Relaxed crystal structures

Pt5Se8 (C2/m), relaxed in r2SCAN:
{"group": "C2/m", "cell": {"a": 13.043, "b": 7.456, "c": 9.019, "beta": 139.51}, "sites": [["Pt", "2a", 0, 0, 0], ["Pt", "4i", 0.2587, 0, 0.5233], ["Pt", "4h", 0, 0.2412, 0.5], ["Se", "4i", 0.3043, 0, 0.2937], ["Se", "4i", 0.797, 0, 0.2692], ["Se", "8j", 0.0468, 0.2414, 0.2637]]}

BiPt3Se5 (P31m), relaxed in r2SCAN:
{"group": "P31m", "cell": {"a": 6.649, "c": 5.189}, "sites": [["Bi", "1a", 0, 0, 0.306], ["Se", "2b", "1/3", "2/3", 0.2425], ["Pt", "3c", 0.3393, 0, 0.0031], ["Se", "3c", 0.6861, 0, 0.7603]]}

PbPt3Se5 (P31m), relaxed in r2SCAN:
{"group": "P31m", "cell": {"a": 6.619, "c": 5.199}, "sites": [["Pb", "1a", 0, 0, 0.306], ["Se", "2b", "1/3", "2/3", 0.2173], ["Pt", "3c", 0.3352, 0, -0.021], ["Se", "3c", 0.6895, 0, 0.7334]]}

BiPt3Se5 (R3), relaxed in r2SCAN:
{"group": "R3", "cell": {"a": 6.64, "c": 15.669}, "sites": [["Bi", "3a", 0, 0, 0.1006], ["Se", "3a", 0, 0, 0.4167], ["Se", "3a", 0, 0, 0.7493], ["Pt", "9b", 0.3404, -0.0019, 0.0031], ["Se", "9b", 0.6844, 0.0001, 0.9228]]}

Pt3SbSe5 (R3), relaxed in r2SCAN:
{"group": "R3", "cell": {"a": 6.613, "c": 15.373}, "sites": [["Sb", "3a", 0, 0, 0.0922], ["Se", "3a", 0, 0, 0.4164], ["Se", "3a", 0, 0, 0.7487], ["Pt", "9b", 0.3379, -0.0015, 0.001], ["Se", "9b", 0.6793, -0.0011, 0.9181]]}

BiPt3Se5 (P31c), relaxed in r2SCAN:
{"group": "P31c", "cell": {"a": 6.638, "c": 10.429}, "sites": [["Bi", "2b", "1/3", "2/3", 0.1464], ["Se", "2a", 0, 0, 0.1198], ["Se", "2b", "1/3", "2/3", 0.6207], ["Pt", "6c", 0.6747, 0.6665, 0], ["Se", "6c", 0.0163, 0.6641, 0.8791]]}

BiPt3Se5 (P31c), relaxed in PBEsol:
{"group": "P31c", "cell": {"a": 6.629, "c": 9.907}, "sites": [["Bi", "2b", "1/3", "2/3", 0.151], ["Se", "2a", 0, 0, 0.1241], ["Se", "2b", "1/3", "2/3", 0.6266], ["Pt", "6c", 0.676, 0.6666, -0.0009], ["Se", "6c", 0.0164, 0.6646, 0.8743]]}

PtSe2 (P-3m1), relaxed in PBEsol:
{"group": "P-3m1", "cell": {"a": 3.76, "c": 4.869}, "sites": [["Pt", "1a", 0, 0, 0], ["Se", "2d", "1/3", "2/3", 0.2604]]}
